Relaxed structures: Fm-3m Ag(111) on Pnna BiTaO4(010)

4 cells of Ag(111) on 1 of BiTaO4(010), with [1-21] along [001]; the film is strained by −0.8% and −2.4% in the plane and +1.4% along its normal. The learned potential PET-MAD placed the film on the substrate, for up to three pairs of terminations. DFT then relaxed up to 6 Å on each side of the interface, with the rest of the substrate held and the rest of the film rigid, and the same atoms of each slab alone.

The interface (Ag20Bi8O32Ta8), relaxed in r2SCAN+rVV10:
68
Lattice="4.963 0 0 0 5.6338 0 0 0 48" pbc="T T F"
Bi 3.577 4.12 6.83
O 4.352 2.3 7.414
O 0.301 4.998 7.556
O 2.577 3.676 8.638
O 2.445 0.697 8.662
Ta 3.711 1.939 9.215
Ta 1.134 4.866 9.298
O 0.056 3.455 9.929
O 4.94 0.692 9.977
O 2.872 2.343 10.982
O 2.021 5.131 11.082
Bi 1.36 1.409 12.179
Bi 3.603 4.225 12.179
O 2.92 0.492 13.322
O 2.043 3.309 13.322
O 0.035 2.023 14.473
O 4.928 4.84 14.473
Ta 3.722 0.765 15.118
Ta 1.241 3.582 15.118
O 2.446 2.023 15.763
O 2.517 4.84 15.763
O 4.525 0.492 16.913
O 0.438 3.309 16.913
Bi 1.121 1.409 18.057
Bi 3.842 4.225 18.057
O 4.525 2.325 19.2
O 0.438 5.142 19.2
O 2.446 0.793 20.351
O 2.517 3.61 20.351
Ta 3.722 2.052 20.996
Ta 1.241 4.869 20.996
O 0.035 0.793 21.641
O 4.928 3.61 21.641
O 2.92 2.325 22.791
O 2.043 5.142 22.791
Bi 1.36 1.409 23.935
Bi 3.603 4.225 23.935
O 2.961 0.5 25.04
O 2.055 3.327 25.135
O 0.171 1.868 26.247
O 4.733 4.6 26.256
Ta 3.841 0.644 26.827
Ta 1.236 3.554 26.963
O 2.599 2.053 27.433
O 2.229 5.078 27.529
O 4.54 0.424 28.623
O 0.654 3.073 28.729
Bi 1.482 1.122 29.116
Ag 4.867 3.373 31.564
Ag 4.843 0.548 31.791
Ag 2.397 1.981 31.845
Ag 2.378 4.769 31.76
Ag 4.044 1.975 34.131
Ag 1.528 3.384 34.125
Ag 4.028 4.772 34.111
Ag 1.55 0.554 34.157
Ag 3.19 0.559 36.512
Ag 0.709 1.968 36.512
Ag 3.19 3.376 36.512
Ag 0.709 4.785 36.512
Ag 4.84 0.555 38.894
Ag 2.359 1.964 38.894
Ag 4.84 3.372 38.894
Ag 2.359 4.78 38.894
Ag 1.527 0.558 41.288
Ag 4.008 1.966 41.288
Ag 1.527 3.375 41.288
Ag 4.008 4.783 41.288

The strained slab of Fm-3m Ag(111) alone (Ag20), relaxed in r2SCAN+rVV10:
20
Lattice="4.963 0 0 0 5.6338 0 0 0 23.04" pbc="T T F"
Ag 4.85 0.58 6.77
Ag 2.369 1.988 6.771
Ag 4.851 3.397 6.77
Ag 2.369 4.805 6.769
Ag 1.534 0.579 9.148
Ag 4.015 1.986 9.148
Ag 1.533 3.396 9.147
Ag 4.015 4.803 9.147
Ag 3.175 0.58 11.524
Ag 0.693 1.988 11.524
Ag 3.175 3.397 11.524
Ag 0.693 4.805 11.524
Ag 4.825 0.576 13.905
Ag 2.344 1.984 13.905
Ag 4.825 3.393 13.905
Ag 2.344 4.801 13.905
Ag 1.512 0.579 16.3
Ag 3.993 1.987 16.3
Ag 1.512 3.395 16.3
Ag 3.993 4.804 16.3
